Relaxed point defects in CdGa4P4S (R3m)

Each is one defect in a periodic cell, named by the atoms that it adds and removes. Nearby atoms may have rearranged, and its site needn't be the most stable one. Unless it was free, the lattice is the bulk crystal's, which may come from another functional.

Os in place of one Cd atom (Cd6Ga28OsP28S7), relaxed in r2SCAN:
70
Lattice="-7.77 -6.729 0 1.9425 -10.0935 0 0 -2.243 16.1515" pbc="T T T"
Cd -3.946 -13.502 0.001
Cd -1.903 -10.135 0.005
Cd -0.004 -6.791 0.005
Os -7.737 -6.75 0.007
Cd -1.891 -3.319 0.005
P -5.87 -16.808 2.35
P -3.905 -13.456 2.501
P -5.847 -10.09 2.493
P -1.964 -10.093 2.501
P -3.902 -6.718 2.494
P -0.022 -6.726 2.5
P -1.953 -3.358 2.503
Ga -5.843 -14.589 3.241
Ga -0.005 -11.206 3.245
Ga -5.855 -7.839 3.222
Ga -3.901 -11.216 3.264
Ga -1.956 -7.852 3.26
Ga -3.892 -4.483 3.263
Ga -0.008 -4.485 3.264
P -5.84 -14.587 5.625
P -3.898 -11.211 5.638
P -0.004 -11.202 5.628
P -5.845 -7.838 5.614
P -1.954 -7.846 5.635
P -3.894 -4.478 5.638
P -0.008 -4.481 5.639
Ga -3.887 -15.7 6.399
Ga -5.83 -12.346 6.395
Ga -1.939 -12.33 6.395
Ga -3.891 -8.969 6.394
Ga -0.003 -8.97 6.407
Ga -1.944 -5.607 6.403
Ga 0 -2.239 6.399
P -3.888 -15.701 8.777
P -5.829 -12.342 8.771
P -1.94 -12.334 8.776
P -3.882 -8.971 8.78
P 0 -8.962 8.786
P -1.951 -5.608 8.78
P -0.001 -2.243 8.774
Ga -5.824 -16.827 9.544
Ga -3.876 -13.462 9.543
Ga -5.815 -10.102 9.531
Ga -1.937 -3.367 9.545
Ga -1.923 -10.1 9.557
Ga -3.887 -6.736 9.555
Ga 0.003 -6.719 9.557
P -5.823 -16.823 11.918
P -3.881 -13.459 11.92
P -5.814 -10.1 11.903
P -3.892 -6.745 11.942
P 0.004 -6.714 11.941
P -1.94 -3.369 11.923
P -1.916 -10.1 11.952
Ga -5.819 -14.586 12.664
Ga -1.931 -14.592 12.664
Ga -3.867 -11.217 12.666
Ga 0.049 -11.243 12.723
Ga -5.838 -7.877 12.689
Ga -1.927 -7.853 12.667
Ga 0.021 -4.461 12.694
S -1.971 -14.639 14.968
S -5.867 -14.541 14.969
S -3.828 -11.196 14.971
S -6.039 -7.961 15.019
S -1.933 -7.836 14.977
S 0.014 -4.251 15.025
S 0.222 -11.368 15.077
Cd -5.824 -12.286 16.144
Cd -3.926 -8.928 16.147

Os in place of one Cd atom (Cd6Ga28OsP28S7, charge +2), relaxed in r2SCAN:
70
Lattice="-7.77 -6.729 0 1.9425 -10.0935 0 0 -2.243 16.1515" pbc="T T T"
Cd -3.902 -13.379 0.046
Cd -1.985 -10.152 0.042
Cd -5.744 -10.121 0.045
Cd -3.823 -6.748 0.049
Cd 0 -6.689 0.053
Cd -1.979 -3.408 0.056
P -5.824 -16.827 2.124
P -3.873 -13.452 2.517
P -5.833 -10.119 2.518
P -1.965 -10.088 2.513
P -3.872 -6.714 2.516
P -0.024 -6.733 2.519
P -1.934 -3.385 2.522
Ga -5.826 -14.57 3.19
Ga -0.013 -11.224 3.186
Ga -5.81 -7.863 3.185
Ga -3.886 -11.223 3.306
Ga -1.948 -7.858 3.304
Ga -3.877 -4.486 3.296
Ga 0.005 -4.498 3.303
P -5.832 -14.61 5.583
P 0.027 -11.196 5.577
P -5.854 -7.836 5.58
P -3.882 -11.215 5.656
P -1.95 -7.848 5.664
P -3.885 -4.486 5.653
P 0 -4.491 5.661
Ga -3.886 -15.706 6.39
Ga -5.819 -12.359 6.384
Ga -1.914 -12.333 6.381
Ga -3.895 -8.971 6.391
Ga 0.007 -8.976 6.401
Ga -1.94 -5.61 6.425
Ga 0.008 -2.243 6.392
P -3.889 -15.708 8.769
P -5.82 -12.351 8.77
P -1.92 -12.328 8.767
P -3.886 -8.972 8.785
P 0.009 -8.964 8.785
P -1.95 -5.613 8.807
P 0.004 -2.242 8.773
Ga -5.819 -16.832 9.536
Ga -3.861 -13.466 9.512
Ga -5.82 -10.107 9.521
Ga -1.916 -10.1 9.538
Ga 0.012 -6.719 9.545
Ga -1.926 -3.367 9.537
Ga -3.895 -6.741 9.552
P -5.822 -16.812 11.936
P -3.873 -13.454 11.9
P -5.812 -10.1 11.929
P -1.921 -10.095 11.948
P 0.008 -6.715 11.948
P -1.942 -3.366 11.941
P -3.893 -6.742 11.955
Ga -5.805 -14.565 12.656
Ga -1.943 -14.589 12.658
Ga -3.858 -11.229 12.657
Ga 0.042 -11.233 12.663
Ga -5.842 -7.87 12.657
Ga -1.926 -7.854 12.658
Ga 0.015 -4.464 12.652
S -5.851 -14.563 14.961
S -1.937 -14.616 14.964
S -3.85 -11.2 14.962
S -1.927 -7.851 14.963
S 0.163 -11.32 15.12
S -5.966 -7.909 15.103
S 0.009 -4.333 15.107
Os -7.742 -8.988 15.939

Os in place of one Cd atom (Cd6Ga28OsP28S7, charge -2, atomic moments summing to 1.5 μB), loosely relaxed in r2SCAN:
70
Lattice="-7.77 -6.729 0 1.9425 -10.0935 0 0 -2.243 16.1515" pbc="T T T"
Cd -1.868 -10.137 0.025
Cd -5.734 -10.04 0.007
Cd -1.772 -2.46 0.292
P 1.822 -10.175 2.248
P -3.941 -13.506 2.494
P -5.867 -10.13 2.501
P -1.991 -10.135 2.532
P -3.94 -6.752 2.474
P -0.052 -6.762 2.469
P -1.998 -3.411 2.589
Ga -5.884 -14.706 3.169
Ga -1.988 -7.877 3.236
Ga -5.936 -7.847 3.172
Ga -0.033 -4.535 3.249
Ga -3.926 -11.263 3.255
Ga -0.005 -11.241 3.308
Ga -3.935 -4.529 3.27
P -5.859 -14.623 5.596
P -3.911 -11.24 5.641
P -5.865 -7.864 5.598
P -1.964 -7.861 5.627
P -0.01 -4.51 5.641
P -0.025 -11.227 5.679
P -3.924 -4.51 5.658
Ga -3.918 -15.733 6.41
Ga -5.838 -12.387 6.395
Ga -1.959 -12.359 6.42
Ga -3.905 -8.982 6.375
Ga -0.014 -8.99 6.414
Ga -1.956 -5.622 6.407
Ga -0.009 -2.264 6.409
P -3.901 -15.711 8.79
P -5.834 -12.355 8.774
P -1.955 -12.342 8.798
P -3.88 -8.972 8.755
P -0.004 -8.984 8.784
P -1.954 -5.613 8.789
P -0.007 -2.257 8.785
Ga -5.805 -10.1 9.528
Ga -5.826 -16.841 9.578
Ga -3.886 -13.471 9.573
Ga -1.938 -10.095 9.576
Ga -3.889 -6.744 9.569
Ga -0.001 -6.749 9.554
Ga -1.946 -3.371 9.582
P -5.822 -16.836 11.944
P -3.871 -13.465 11.941
P -5.792 -10.083 11.878
P -3.875 -6.742 11.939
P 0.013 -6.746 11.906
P -1.929 -10.08 11.953
P -1.931 -3.364 11.952
Ga 0.06 -4.494 12.617
Ga -5.81 -14.594 12.691
Ga -1.916 -14.599 12.708
Ga -3.866 -11.214 12.681
Ga -5.819 -7.866 12.749
Ga -1.924 -7.837 12.749
Ga 0.018 -11.216 12.77
S 0.178 -4.482 14.857
S -1.994 -14.661 14.989
S -5.831 -14.573 14.981
S -3.782 -11.154 14.971
S -6.044 -8.038 15.034
S -1.952 -7.577 15.007
S 0.123 -11.271 15.071
Cd -3.95 -15.852 16.135
Cd -0.115 -8.933 16.094
Cd -3.853 -8.834 16.101
Os -0.098 -2.443 16.121

Os in place of one Cd atom (Cd6Ga28OsP28S7, charge -4), loosely relaxed in r2SCAN:
70
Lattice="-7.77 -6.729 0 1.9425 -10.0935 0 0 -2.243 16.1515" pbc="T T T"
Cd -4.391 -14.017 0.163
Cd 0.509 -7.238 0.173
P -5.863 -16.665 2.116
P -5.85 -10.003 2.47
P -1.966 -10.041 2.475
P -3.901 -6.662 2.467
P -1.952 -3.285 2.478
P -3.886 -13.388 2.57
P -0.021 -6.656 2.577
Ga -5.96 -7.706 3.149
Ga -3.902 -11.145 3.236
Ga 0.1 -11.08 3.152
Ga -1.961 -7.795 3.234
Ga -0.004 -4.41 3.228
Ga -5.827 -14.599 3.282
Ga -3.873 -4.424 3.251
P -3.894 -11.164 5.634
P 0.005 -11.165 5.608
P -5.84 -7.798 5.616
P -1.948 -7.833 5.636
P -3.875 -4.458 5.65
P 0.011 -4.425 5.635
P -5.828 -14.567 5.675
Ga -3.873 -15.682 6.444
Ga -5.82 -12.316 6.399
Ga -1.922 -12.293 6.388
Ga 0.008 -8.956 6.441
Ga -3.905 -8.926 6.406
Ga -1.913 -5.583 6.386
Ga 0.002 -2.185 6.424
P -3.872 -15.686 8.822
P -5.824 -12.322 8.774
P -1.943 -12.309 8.769
P -0.003 -8.951 8.822
P -3.898 -8.95 8.774
P -1.927 -5.591 8.753
P -0.011 -2.213 8.796
Ga -5.817 -16.808 9.633
Ga -3.867 -13.433 9.575
Ga -5.832 -10.092 9.567
Ga -1.958 -10.069 9.568
Ga -3.84 -6.716 9.571
Ga 0.008 -6.695 9.597
Ga -1.946 -3.365 9.573
P -3.866 -13.436 11.928
P -5.854 -10.076 11.914
P -1.987 -10.066 11.91
P -3.814 -6.724 11.916
P -1.955 -3.366 11.932
P -5.829 -16.812 11.997
P 0.02 -6.672 11.952
Ga -1.932 -14.597 12.732
Ga -5.812 -14.544 12.705
Ga -3.91 -11.187 12.693
Ga -0.042 -11.222 12.702
Ga -5.769 -7.837 12.711
Ga -1.88 -7.844 12.715
Ga -0.003 -4.412 12.849
S -5.816 -14.423 14.942
S -0.147 -11.503 14.923
S -5.758 -8.237 14.91
S -2.181 -14.911 14.997
S -3.858 -11.246 14.981
S -1.615 -7.922 14.988
S -0.128 -4.091 15.156
Os -5.859 -18.668 16.047
Cd -2.04 -12.664 16.131
Cd -5.98 -12.161 16.089
Cd -3.645 -8.928 16.104
Cd -1.941 -5.627 16.083

Os in place of one Cd atom (Cd6Ga28OsP28S7, charge -3, atomic moments summing to 0.7 μB), loosely relaxed in r2SCAN:
70
Lattice="-7.77 -6.729 0 1.9425 -10.0935 0 0 -2.243 16.1515" pbc="T T T"
Cd -5.889 -9.708 0.052
Cd -1.841 -2.554 0.319
P 1.857 -10.178 2.17
P -3.937 -13.509 2.483
P -5.864 -10.125 2.527
P -1.979 -10.135 2.512
P -3.941 -6.761 2.485
P -0.038 -6.769 2.461
P -2.008 -3.438 2.64
Ga -5.871 -14.738 3.16
Ga -3.918 -11.264 3.235
Ga -1.977 -7.88 3.224
Ga -5.946 -7.838 3.191
Ga 0.03 -11.23 3.263
Ga -3.948 -4.541 3.285
Ga -0.025 -4.546 3.256
P -5.852 -14.622 5.603
P -3.907 -11.238 5.627
P -5.858 -7.859 5.617
P -1.953 -7.862 5.622
P -0.017 -11.232 5.651
P -3.939 -4.518 5.673
P -0.008 -4.511 5.653
Ga -3.925 -15.735 6.441
Ga -5.831 -12.386 6.396
Ga -1.957 -12.354 6.403
Ga -3.894 -8.983 6.371
Ga -0.004 -9.003 6.402
Ga -1.96 -5.623 6.404
Ga -0.006 -2.261 6.413
P -3.898 -15.715 8.817
P -5.832 -12.35 8.774
P -1.962 -12.338 8.78
P -3.858 -8.971 8.751
P 0.003 -9.004 8.77
P -1.952 -5.616 8.783
P 0 -2.252 8.792
Ga -5.785 -10.09 9.526
Ga 0.003 -6.771 9.522
Ga -5.823 -16.84 9.612
Ga -3.887 -13.467 9.579
Ga -1.924 -10.103 9.596
Ga -3.88 -6.749 9.585
Ga -1.957 -3.363 9.559
P -3.866 -13.468 11.942
P -5.768 -10.074 11.871
P 0.014 -6.776 11.854
P -1.935 -3.359 11.914
P -5.813 -16.832 11.982
P -1.911 -10.094 11.975
P -3.881 -6.756 11.951
Ga 0.065 -4.506 12.484
Ga -5.814 -14.577 12.727
Ga -1.905 -14.608 12.7
Ga -3.856 -11.221 12.7
Ga -1.919 -7.837 12.746
Ga 0.042 -11.238 12.822
Ga -5.822 -7.878 12.828
S -0.008 -4.612 14.684
S -2.038 -14.679 14.972
S -5.85 -14.4 15.011
S -3.766 -11.156 14.987
S -1.957 -7.617 15.011
S 0.252 -11.304 15.122
S -6.124 -8.057 15.117
Cd -4.041 -15.823 16.102
Cd -1.798 -12.388 16.145
Cd -0.061 -8.943 16.065
Cd -3.896 -8.816 16.103
Os -0.075 -2.729 16.069

Os in place of one Cd atom (Cd6Ga28OsP28S7, charge -1, atomic moments summing to 2.2 μB), loosely relaxed in r2SCAN:
70
Lattice="-7.77 -6.729 0 1.9425 -10.0935 0 0 -2.243 16.1515" pbc="T T T"
Cd -3.934 -13.479 0.022
Cd -1.906 -10.117 0.018
Cd -5.823 -10.047 0.02
Cd -0.001 -6.754 0.014
Cd -3.908 -6.721 0.013
Cd -1.932 -3.346 0.02
P -5.838 -16.817 2.203
P -3.895 -13.451 2.516
P -5.836 -10.091 2.515
P -1.955 -10.093 2.512
P -3.894 -6.725 2.509
P -0.011 -6.727 2.509
P -1.949 -3.362 2.514
Ga -5.829 -14.653 3.199
Ga 0.062 -11.178 3.196
Ga -5.892 -7.813 3.197
Ga -3.889 -11.216 3.273
Ga -1.946 -7.853 3.262
Ga -3.885 -4.485 3.264
Ga 0 -4.491 3.262
P -5.836 -14.594 5.608
P -3.891 -11.211 5.649
P 0.01 -11.203 5.606
P -5.847 -7.84 5.607
P -1.951 -7.848 5.646
P -3.894 -4.483 5.645
P -0.005 -4.482 5.646
Ga -3.893 -15.706 6.4
Ga -5.826 -12.354 6.392
Ga -1.924 -12.33 6.39
Ga -3.899 -8.965 6.395
Ga 0.007 -8.978 6.403
Ga -1.942 -5.607 6.41
Ga 0.004 -2.237 6.401
P -3.893 -15.698 8.78
P -5.83 -12.339 8.776
P -1.938 -12.333 8.775
P -3.891 -8.968 8.781
P -0.001 -8.971 8.782
P -1.947 -5.607 8.79
P -0.006 -2.241 8.781
Ga -3.876 -13.459 9.549
Ga -5.823 -16.829 9.563
Ga -5.826 -10.097 9.554
Ga -1.934 -10.097 9.554
Ga -3.888 -6.731 9.557
Ga 0.006 -6.73 9.556
Ga -1.936 -3.366 9.565
P -5.827 -16.832 11.939
P -3.885 -13.458 11.923
P -5.832 -10.092 11.932
P -1.942 -10.095 11.931
P -3.887 -6.731 11.933
P 0 -6.729 11.93
P -1.935 -3.362 11.943
Ga -5.821 -14.592 12.675
Ga -1.93 -14.583 12.675
Ga -3.882 -11.216 12.672
Ga 0.007 -11.219 12.734
Ga -5.819 -7.857 12.729
Ga -1.936 -7.855 12.674
Ga 0.01 -4.494 12.726
S -1.966 -14.607 14.968
S -5.847 -14.548 14.969
S 0.087 -11.267 15.044
S -3.854 -11.215 14.965
S -5.913 -7.892 15.037
S -1.944 -7.848 14.965
S -0.002 -4.401 15.036
Os 0.007 -2.259 16.022

Os in place of one Cd atom (Cd15Ga64OsP64S16, charge +1, atomic moments summing to 0.7 μB), relaxed in r2SCAN:
160
Lattice="-15.54 0 0 -7.77 -13.458 0 -7.77 4.486 16.1515" pbc="T T T"
Cd -15.539 -13.449 0.01
Cd -17.481 -10.083 0.026
Cd -13.608 -10.091 0.027
Cd -9.709 -10.084 0.036
Cd -5.843 -10.079 0.034
Cd -19.421 -6.731 0.009
Cd -15.54 -6.735 0.026
Cd -11.661 -6.734 0.01
Cd -7.774 -6.726 0.016
Cd -17.492 -3.359 0.035
Cd -13.573 -3.363 0.031
Cd -9.706 -3.366 0.015
Cd -5.832 -3.371 0.016
Cd -11.645 -0.007 0.032
Cd -3.891 -0.021 0.038
P -15.558 0.003 2.238
P -21.371 -10.091 2.521
P -17.488 -10.087 2.521
P -13.611 -10.088 2.523
P -9.726 -10.088 2.522
P -19.434 -6.725 2.509
P -15.547 -6.73 2.521
P -11.663 -6.723 2.51
P -7.778 -6.725 2.514
P -17.488 -3.366 2.521
P -13.605 -3.365 2.517
P -9.716 -3.362 2.514
P -5.836 -3.362 2.514
P -11.662 0.007 2.518
P -7.78 0.002 2.509
P -3.896 0.007 2.523
Ga -23.32 -11.231 3.219
Ga -17.479 -1.112 3.227
Ga -13.626 -1.109 3.212
Ga -19.428 -11.209 3.284
Ga -15.55 -11.217 3.285
Ga -11.67 -11.207 3.285
Ga -21.377 -7.842 3.282
Ga -17.495 -7.844 3.285
Ga -13.601 -7.845 3.285
Ga -9.722 -7.84 3.281
Ga -19.439 -4.485 3.283
Ga -15.546 -4.489 3.283
Ga -11.656 -4.484 3.281
Ga -7.777 -4.483 3.288
Ga -9.719 -1.122 3.281
Ga -5.841 -1.122 3.282
P -23.313 -11.233 5.604
P -17.47 -1.109 5.609
P -13.619 -1.108 5.6
P -19.424 -11.211 5.652
P -15.541 -11.214 5.656
P -11.66 -11.211 5.654
P -21.369 -7.848 5.651
P -17.483 -7.848 5.656
P -13.598 -7.85 5.656
P -9.714 -7.845 5.65
P -19.427 -4.485 5.652
P -15.539 -4.486 5.652
P -11.653 -4.485 5.65
P -7.769 -4.484 5.663
P -9.713 -1.12 5.651
P -5.832 -1.12 5.651
Ga -23.313 -8.983 6.385
Ga -19.425 -8.969 6.415
Ga -15.54 -8.971 6.416
Ga -11.653 -8.968 6.417
Ga -21.365 -5.608 6.425
Ga -17.482 -5.606 6.414
Ga -13.594 -5.607 6.414
Ga -9.711 -5.605 6.424
Ga -19.418 -2.235 6.388
Ga -15.542 -2.237 6.394
Ga -11.67 -2.234 6.381
Ga -7.772 -2.24 6.426
Ga -17.483 1.123 6.398
Ga -13.602 1.123 6.392
Ga -9.712 1.121 6.416
Ga -5.83 1.121 6.417
P -23.308 -8.981 8.765
P -19.42 -8.972 8.789
P -15.538 -8.971 8.79
P -11.657 -8.971 8.79
P -21.358 -5.611 8.802
P -17.478 -5.608 8.788
P -13.599 -5.608 8.788
P -9.718 -5.609 8.8
P -19.417 -2.239 8.767
P -15.54 -2.237 8.77
P -11.666 -2.238 8.763
P -7.771 -2.234 8.803
P -17.48 1.121 8.773
P -13.601 1.12 8.768
P -9.713 1.125 8.79
P -5.828 1.124 8.79
Ga -25.249 -10.095 9.541
Ga -21.366 -10.097 9.539
Ga -23.308 -6.738 9.544
Ga -21.359 -3.359 9.545
Ga -17.479 -3.361 9.54
Ga -13.602 -3.361 9.541
Ga -9.723 -3.358 9.543
Ga -19.421 0 9.542
Ga -15.54 0.001 9.545
Ga -11.659 0 9.54
Ga -17.479 -10.092 9.551
Ga -13.597 -10.093 9.551
Ga -19.409 -6.735 9.562
Ga -15.538 -6.73 9.551
Ga -11.665 -6.733 9.562
Ga -7.771 0.015 9.566
P -25.245 -10.092 11.918
P -21.366 -10.094 11.916
P -17.481 -10.094 11.938
P -13.592 -10.094 11.935
P -23.303 -6.73 11.924
P -15.537 -6.727 11.937
P -11.661 -6.734 11.95
P -21.363 -3.364 11.925
P -17.482 -3.361 11.918
P -13.597 -3.361 11.918
P -9.715 -3.361 11.923
P -19.421 0 11.919
P -15.538 0.002 11.922
P -11.655 -0.002 11.917
P -19.406 -6.738 11.954
P -7.768 0.016 11.955
Ga -25.247 -7.853 12.67
Ga -21.36 -7.856 12.672
Ga -17.455 -7.865 12.693
Ga -13.613 -7.861 12.677
Ga -23.31 -4.484 12.671
Ga -19.418 -4.486 12.672
Ga -15.539 -4.475 12.666
Ga -11.659 -4.483 12.67
Ga -21.361 -1.119 12.671
Ga -17.479 -1.119 12.67
Ga -13.598 -1.12 12.67
Ga -9.714 -1.118 12.672
Ga -19.411 2.24 12.666
Ga -15.535 2.242 12.671
Ga -11.66 2.237 12.667
Ga -7.766 2.27 12.687
S -21.337 -7.852 14.975
S -25.274 -7.845 14.973
S -27.213 -4.507 14.973
S -23.311 -4.484 14.972
S -19.414 -4.509 14.974
S -15.546 -4.495 14.967
S -25.241 -1.096 14.974
S -21.381 -1.097 14.972
S -17.488 -1.123 14.968
S -13.596 -1.125 14.968
S -11.647 2.243 14.967
S -19.426 2.253 14.966
S -15.537 2.251 14.969
S -17.301 -7.958 15.081
S -29.302 -7.945 15.051
S -23.305 2.442 15.063
Os -15.521 -8.974 16.029

Os in place of one Cd atom (Cd6Ga28OsP28S7, charge +2), relaxed in HSE06:
70
Lattice="-7.77 -6.729 0 1.9425 -10.0935 0 0 -2.243 16.1515" pbc="T T T"
Cd -3.911 -13.383 0.042
Cd -1.984 -10.158 0.035
Cd -5.744 -10.112 0.04
Cd -3.825 -6.752 0.044
Cd 0.002 -6.685 0.047
Cd -1.983 -3.403 0.051
P -5.826 -16.826 2.14
P -3.873 -13.453 2.518
P -5.832 -10.115 2.518
P -1.964 -10.089 2.512
P -3.873 -6.717 2.518
P -0.019 -6.729 2.519
P -1.94 -3.381 2.523
Ga -5.824 -14.567 3.198
Ga -0.017 -11.225 3.197
Ga -5.807 -7.865 3.193
Ga -3.885 -11.223 3.305
Ga -1.941 -7.859 3.3
Ga -3.879 -4.489 3.3
Ga 0.004 -4.494 3.302
P -5.83 -14.609 5.588
P 0.028 -11.195 5.585
P -5.852 -7.835 5.585
P -3.887 -11.216 5.659
P -1.947 -7.851 5.662
P -3.885 -4.484 5.66
P -0.002 -4.491 5.663
Ga -3.883 -15.706 6.392
Ga -5.822 -12.36 6.384
Ga -1.916 -12.327 6.378
Ga -3.894 -8.971 6.389
Ga 0.009 -8.975 6.401
Ga -1.941 -5.614 6.422
Ga 0.009 -2.243 6.389
P -3.885 -15.705 8.772
P -5.822 -12.35 8.769
P -1.922 -12.329 8.764
P -3.883 -8.973 8.782
P 0.009 -8.966 8.786
P -1.95 -5.615 8.806
P 0.005 -2.242 8.772
Ga -5.816 -16.829 9.528
Ga -3.863 -13.462 9.512
Ga -5.818 -10.105 9.514
Ga -1.918 -10.102 9.535
Ga 0.011 -6.722 9.545
Ga -1.926 -3.369 9.527
Ga -3.893 -6.743 9.552
P -5.822 -16.81 11.932
P -3.872 -13.457 11.901
P -5.807 -10.102 11.926
P -1.916 -10.097 11.948
P -1.944 -3.37 11.934
P -3.894 -6.746 11.959
P 0.007 -6.711 11.951
Ga -5.846 -7.874 12.648
Ga 0.016 -4.458 12.644
Ga -5.805 -14.563 12.656
Ga -1.945 -14.592 12.66
Ga -3.853 -11.232 12.657
Ga 0.045 -11.237 12.65
Ga -1.925 -7.855 12.661
S -5.853 -14.556 14.963
S -1.943 -14.621 14.967
S -3.845 -11.201 14.963
S -1.928 -7.849 14.969
S 0.166 -11.321 15.119
S -5.975 -7.915 15.108
S 0.008 -4.325 15.111
Os -7.747 -8.986 15.949

Os in place of one Cd atom (Cd6Ga28OsP28S7, charge +1, atomic moments summing to 0.7 μB), relaxed in HSE06:
70
Lattice="-7.77 -6.729 0 1.9425 -10.0935 0 0 -2.243 16.1515" pbc="T T T"
Cd -3.935 -13.453 0.019
Cd -5.786 -10.079 0.012
Cd -1.949 -10.15 0.022
Cd -3.878 -6.716 0.015
Cd -0.003 -6.742 0.028
Cd -1.929 -3.353 0.023
P -5.861 -16.805 2.261
P -3.903 -13.455 2.51
P -5.85 -10.092 2.504
P -1.971 -10.087 2.509
P -3.901 -6.712 2.504
P -0.028 -6.724 2.513
P -1.952 -3.356 2.511
Ga -5.845 -14.584 3.231
Ga -0.01 -11.201 3.228
Ga -5.85 -7.84 3.213
Ga -3.902 -11.216 3.28
Ga -1.961 -7.849 3.279
Ga -3.891 -4.478 3.277
Ga -0.011 -4.485 3.281
P -5.84 -14.591 5.615
P -3.898 -11.212 5.647
P 0.005 -11.196 5.614
P -5.856 -7.834 5.606
P -3.896 -4.476 5.648
P -1.957 -7.844 5.65
P -0.013 -4.483 5.652
Ga -3.89 -15.7 6.399
Ga -5.832 -12.347 6.392
Ga -1.933 -12.325 6.391
Ga -3.898 -8.967 6.391
Ga -0.003 -8.969 6.405
Ga -1.95 -5.606 6.414
Ga -0.002 -2.239 6.398
P -3.887 -15.703 8.78
P -5.829 -12.345 8.774
P -1.937 -12.33 8.775
P -3.883 -8.972 8.781
P -0.003 -8.965 8.787
P -1.95 -5.611 8.796
P 0 -2.241 8.779
Ga -5.824 -16.825 9.536
Ga -3.873 -13.461 9.531
Ga -5.817 -10.102 9.521
Ga -1.936 -3.367 9.535
Ga -1.925 -10.101 9.555
Ga -3.889 -6.74 9.554
Ga 0.006 -6.724 9.552
P -5.822 -16.819 11.926
P -3.876 -13.46 11.916
P -5.811 -10.103 11.912
P 0.002 -6.716 11.947
P -1.944 -3.373 11.927
P -1.911 -10.105 11.96
P -3.892 -6.746 11.95
Ga -5.813 -14.575 12.662
Ga -1.939 -14.595 12.669
Ga -3.86 -11.226 12.665
Ga 0.051 -11.246 12.692
Ga -5.84 -7.878 12.658
Ga -1.928 -7.858 12.671
Ga 0.018 -4.465 12.656
S -5.863 -14.551 14.967
S -1.963 -14.633 14.974
S -3.837 -11.2 14.969
S -6 -7.941 15.034
S -1.93 -7.84 14.979
S 0.018 -4.299 15.031
S 0.182 -11.343 15.091
Os -7.743 -8.995 16.035

Os in place of one Cd atom (Cd6Ga28OsP28S7), relaxed in HSE06:
70
Lattice="-7.77 -6.729 0 1.9425 -10.0935 0 0 -2.243 16.1515" pbc="T T T"
Os -7.74 -6.75 0.017
P -5.87 -16.808 2.378
P -3.908 -13.459 2.494
P -5.85 -10.085 2.49
P -1.963 -10.09 2.496
P -3.908 -6.716 2.489
P -0.021 -6.727 2.496
P -1.954 -3.354 2.495
Ga -5.844 -14.588 3.246
Ga -0.009 -11.206 3.248
Ga -5.856 -7.837 3.228
Ga -3.901 -11.216 3.254
Ga -1.958 -7.848 3.256
Ga -3.892 -4.481 3.259
Ga -0.011 -4.485 3.259
P -5.841 -14.582 5.631
P -3.901 -11.211 5.633
P -0.008 -11.202 5.633
P -5.842 -7.84 5.62
P -1.955 -7.845 5.634
P -3.895 -4.477 5.639
P -0.01 -4.479 5.639
Ga -3.888 -15.7 6.4
Ga -5.832 -12.342 6.398
Ga -1.943 -12.328 6.397
Ga -3.89 -8.97 6.396
Ga -0.005 -8.968 6.407
Ga -1.945 -5.607 6.403
Ga -0.001 -2.236 6.399
P -3.883 -15.701 8.78
P -5.829 -12.342 8.776
P -1.941 -12.332 8.779
P -3.877 -8.973 8.782
P -0.003 -8.962 8.788
P -1.951 -5.611 8.783
P -0.001 -2.243 8.777
Ga -5.823 -16.823 9.539
Ga -3.875 -13.461 9.545
Ga -5.814 -10.1 9.528
Ga -1.938 -3.371 9.542
Ga -1.922 -10.101 9.568
Ga -3.885 -6.74 9.562
Ga 0.003 -6.721 9.561
P -5.823 -16.822 11.914
P -3.879 -13.46 11.925
P -5.812 -10.1 11.901
P -3.893 -6.749 11.949
P 0.004 -6.709 11.947
P -1.941 -3.372 11.919
P -1.906 -10.106 11.963
Ga -5.819 -14.584 12.666
Ga -1.931 -14.595 12.671
Ga 0.058 -11.25 12.723
Ga -3.864 -11.217 12.67
Ga -5.843 -7.88 12.686
Ga -1.924 -7.856 12.676
Ga 0.022 -4.455 12.691
S -1.972 -14.639 14.973
S -5.865 -14.54 14.969
S -3.827 -11.2 14.972
S -6.046 -7.968 15.01
S -1.93 -7.838 14.984
S 0.017 -4.243 15.015
S 0.227 -11.371 15.067
Cd -3.949 -15.755 16.141
Cd -1.893 -12.375 16.145
Cd -5.83 -12.281 16.134
Cd 0.002 -9.045 16.145
Cd -3.934 -8.928 16.135
Cd -1.883 -5.557 16.143
